Relaxed structures: Rb2PdH2

Films of Rb2PdH2 with (001) faces were cut to different thicknesses. Each has the bulk's composition, and bare surfaces. Indices refer to the conventional cell of the ordered crystal (I4/mmm). The in-plane lattice was held at the bulk's, and all atoms relaxed.

Rb2PdH2 (I4/mmm), relaxed in r2SCAN+rVV10+SOC (our DFT code):
{"group": "I4/mmm", "cell": {"a": 4.252, "c": 12.63}, "sites": [["H", "4e", 0, 0, 0.1338], ["Pd", "2a", 0, 0, 0], ["Rb", "4e", 0, 0, 0.3638]]}

Rb2PdH2 (I4/mmm), relaxed in AM05 (SIESTA):
{"group": "I4/mmm", "cell": {"a": 4.295, "c": 12.909}, "sites": [["H", "4e", 0, 0, 0.1315], ["Pd", "2a", 0, 0, 0], ["Rb", "4e", 0, 0, 0.365]]}

The (001) surface of Rb2PdH2 (I4/mmm), 6.3 Å film, relaxed in HSE06 (our DFT code):
5
Lattice="4.3451 0 0 0 4.3451 0 0 0 16.4394" pbc="T T F"
Rb 0 0 6.451
H 2.173 2.173 6.521
Pd 2.173 2.173 8.22
H 2.173 2.173 9.919
Rb 0 0 9.988

The (001) surface of Rb2PdH2 (I4/mmm), 6.3 Å film, relaxed in PBEsol (our DFT code):
5
Lattice="4.2403 0 0 0 4.2403 0 0 0 16.4394" pbc="T T F"
Rb 0 0 6.485
H 2.12 2.12 6.533
Pd 2.12 2.12 8.22
H 2.12 2.12 9.907
Rb 0 0 9.955

The (001) surface of Rb2PdH2 (I4/mmm), 6.3 Å film, relaxed in r2SCAN (our DFT code):
5
Lattice="4.3047 0 0 0 4.3047 0 0 0 16.4394" pbc="T T F"
Rb 0 0 6.478
H 2.152 2.152 6.525
Pd 2.152 2.152 8.22
H 2.152 2.152 9.914
Rb 0 0 9.961

The (001) surface of Rb2PdH2 (I4/mmm), 6.3 Å film, relaxed in r2SCAN+rVV10+SOC (our DFT code):
5
Lattice="4.252 0 0 0 4.252 0 0 0 16.4394" pbc="T T F"
Rb 0 0 6.483
H 2.126 2.126 6.525
Pd 2.126 2.126 8.22
H 2.126 2.126 9.914
Rb 0 0 9.957

The (001) surface of Rb2PdH2 (I4/mmm), 6.3 Å film, relaxed in AM05 (SIESTA):
5
Lattice="4.2947 0 0 0 4.2947 0 0 0 16.4394" pbc="T T F"
Rb 0 0 6.466
H 2.147 2.147 6.519
Pd 2.147 2.147 8.22
H 2.147 2.147 9.921
Rb 0 0 9.973

The (001) surface of Rb2PdH2 (I4/mmm), 12.7 Å film, relaxed in HSE06 (our DFT code):
10
Lattice="4.3451 0 0 0 4.3451 0 0 0 22.7814" pbc="T T F"
Rb 0 0 6.405
H 2.173 2.173 6.47
Pd 2.173 2.173 8.164
Rb 0 0 9.925
H 2.173 2.173 9.867
H 0 0 12.914
Rb 2.173 2.173 12.856
Pd 0 0 14.617
H 0 0 16.311
Rb 2.173 2.173 16.377

The (001) surface of Rb2PdH2 (I4/mmm), 12.7 Å film, relaxed in r2SCAN+rVV10+SOC (our DFT code):
10
Lattice="4.252 0 0 0 4.252 0 0 0 22.7814" pbc="T T F"
Rb 0 0 6.495
H 2.126 2.126 6.53
Pd 2.126 2.126 8.221
H 2.126 2.126 9.915
Rb 0 0 9.952
Rb 2.126 2.126 12.829
H 0 0 12.866
Pd 0 0 14.56
H 0 0 16.251
Rb 2.126 2.126 16.286

The (001) surface of Rb2PdH2 (I4/mmm), 12.7 Å film, relaxed in AM05 (SIESTA):
10
Lattice="4.2947 0 0 0 4.2947 0 0 0 22.7814" pbc="T T F"
Rb 0 0 6.413
H 2.147 2.147 6.458
Pd 2.147 2.147 8.155
Rb 0 0 9.91
H 2.147 2.147 9.856
H 0 0 12.926
Rb 2.147 2.147 12.872
Pd 0 0 14.627
H 0 0 16.323
Rb 2.147 2.147 16.368

The (001) surface of Rb2PdH2 (I4/mmm), 19.0 Å film, relaxed in HSE06 (our DFT code):
15
Lattice="4.3451 0 0 0 4.3451 0 0 0 29.1234" pbc="T T F"
Rb 0 0 6.366
H 2.173 2.173 6.432
Pd 2.173 2.173 8.127
H 2.173 2.173 9.83
Rb 0 0 9.887
Rb 2.173 2.173 12.81
H 0 0 12.864
Pd 0 0 14.562
H 0 0 16.26
Rb 2.173 2.173 16.313
Rb 0 0 19.236
H 2.173 2.173 19.293
Pd 2.173 2.173 20.996
H 2.173 2.173 22.691
Rb 0 0 22.757

The (001) surface of Rb2PdH2 (I4/mmm), 19.0 Å film, relaxed in PBEsol (our DFT code):
15
Lattice="4.2403 0 0 0 4.2403 0 0 0 29.1234" pbc="T T F"
Rb 0 0 6.488
H 2.12 2.12 6.531
Pd 2.12 2.12 8.214
Rb 0 0 9.942
H 2.12 2.12 9.903
Rb 2.12 2.12 12.842
H 0 0 12.877
Pd 0 0 14.562
H 0 0 16.247
Rb 2.12 2.12 16.281
Rb 0 0 19.181
H 2.12 2.12 19.22
Pd 2.12 2.12 20.91
Rb 0 0 22.635
H 2.12 2.12 22.593

The (001) surface of Rb2PdH2 (I4/mmm), 19.0 Å film, relaxed in r2SCAN (our DFT code):
15
Lattice="4.3047 0 0 0 4.3047 0 0 0 29.1234" pbc="T T F"
Rb 0 0 6.445
H 2.152 2.152 6.485
Pd 2.152 2.152 8.176
Rb 0 0 9.914
H 2.152 2.152 9.872
Rb 2.152 2.152 12.833
H 0 0 12.87
Pd 0 0 14.562
H 0 0 16.254
Rb 2.152 2.152 16.29
Rb 0 0 19.209
H 2.152 2.152 19.251
Pd 2.152 2.152 20.947
H 2.152 2.152 22.638
Rb 0 0 22.679

The (001) surface of Rb2PdH2 (I4/mmm), 19.0 Å film, relaxed in r2SCAN+rVV10+SOC (our DFT code):
15
Lattice="4.252 0 0 0 4.252 0 0 0 29.1234" pbc="T T F"
Rb 0 0 6.509
H 2.126 2.126 6.544
Pd 2.126 2.126 8.235
H 2.126 2.126 9.929
Rb 0 0 9.966
Rb 2.126 2.126 12.841
H 0 0 12.872
Pd 0 0 14.562
H 0 0 16.252
Rb 2.126 2.126 16.283
Rb 0 0 19.157
H 2.126 2.126 19.194
Pd 2.126 2.126 20.888
Rb 0 0 22.614
H 2.126 2.126 22.579

The (001) surface of Rb2PdH2 (I4/mmm), 19.0 Å film, relaxed in AM05 (SIESTA):
15
Lattice="4.2947 0 0 0 4.2947 0 0 0 29.1234" pbc="T T F"
Rb 0 0 6.356
H 2.147 2.147 6.401
Pd 2.147 2.147 8.098
H 2.147 2.147 9.799
Rb 0 0 9.853
Rb 2.147 2.147 12.818
H 0 0 12.865
Pd 0 0 14.562
H 0 0 16.259
Rb 2.147 2.147 16.306
Rb 0 0 19.271
H 2.147 2.147 19.324
Pd 2.147 2.147 21.026
H 2.147 2.147 22.722
Rb 0 0 22.767
